Relaxed point defects in Bi2O2Se (I4/mmm)

Each is one defect in a periodic cell, named by the atoms that it adds and removes. Nearby atoms may have rearranged, and its site needn't be the most stable one. Unless it was free, the lattice is the bulk crystal's, which may come from another functional.

O in place of one Bi atom (Bi23O25Se12, charge -5), loosely relaxed in r2SCAN:
60
Lattice="7.7855 -7.7855 0 9.7318 1.9464 -6.1434 9.7318 1.9464 6.1434" pbc="T T T"
Bi 15.571 -3.934 -4.341
Bi 11.614 0.013 -4.319
O 17.531 -3.69 -3.362
O 15.389 -5.839 -3.259
O 11.898 1.96 -3.331
O 9.714 -0.142 -3.21
O 11.735 -5.804 -3.059
O 15.501 1.889 -3.061
O 13.641 -3.874 -3.002
O 21.426 -3.869 -3.01
O 9.757 -3.84 -3.025
O 15.527 -1.994 -3.033
O 19.51 -1.967 -3.034
O 7.752 -1.938 -3.043
O 11.684 -1.919 -3.022
O 17.476 -0.101 -3.018
O 5.835 -0.021 -3.015
O 13.589 -0.048 -3.013
Bi 9.692 -5.88 -1.874
Bi 17.527 -2.119 -1.879
Bi 13.521 1.93 -1.869
Bi 13.704 -5.845 -1.847
Bi 5.793 -1.99 -1.767
Bi 13.604 -1.967 -1.79
Bi 9.714 -1.86 -1.839
Bi 21.468 -1.913 -1.767
Bi 17.543 1.951 -1.84
O 17.626 -5.601 -1.336
Se 11.71 -3.856 0.025
Se 23.302 -3.892 -0.038
Se 7.741 -3.808 -0.041
Se 19.486 -0.055 -0.012
Se 3.964 -0.021 -0.038
Se 15.519 -0.041 0.049
Se 7.664 -0.127 0.129
Se 11.776 -0.127 0.15
Se 15.444 -3.748 0.185
Se 19.638 -3.711 0.213
Bi 9.728 1.943 0.597
Bi 9.745 -5.854 1.783
Bi 5.833 -1.979 1.835
Bi 13.633 -1.945 1.782
Bi 17.494 -1.949 1.843
Bi 21.377 -1.946 1.818
Bi 13.619 1.939 1.848
Bi 17.534 1.972 1.845
Bi 13.635 -5.841 1.865
Bi 9.74 -1.947 1.875
O 13.627 -3.886 3.071
O 17.53 -3.79 3.107
O 11.683 -1.957 3.119
O 15.558 -1.94 3.107
O 9.698 -0.126 3.139
O 13.62 0.001 3.076
O 11.791 1.963 3.138
O 15.432 -5.882 3.174
Bi 15.635 -3.955 4.279
Bi 11.623 0.052 4.281
Se 13.631 -1.925 6.11
Se 9.729 1.944 6.102
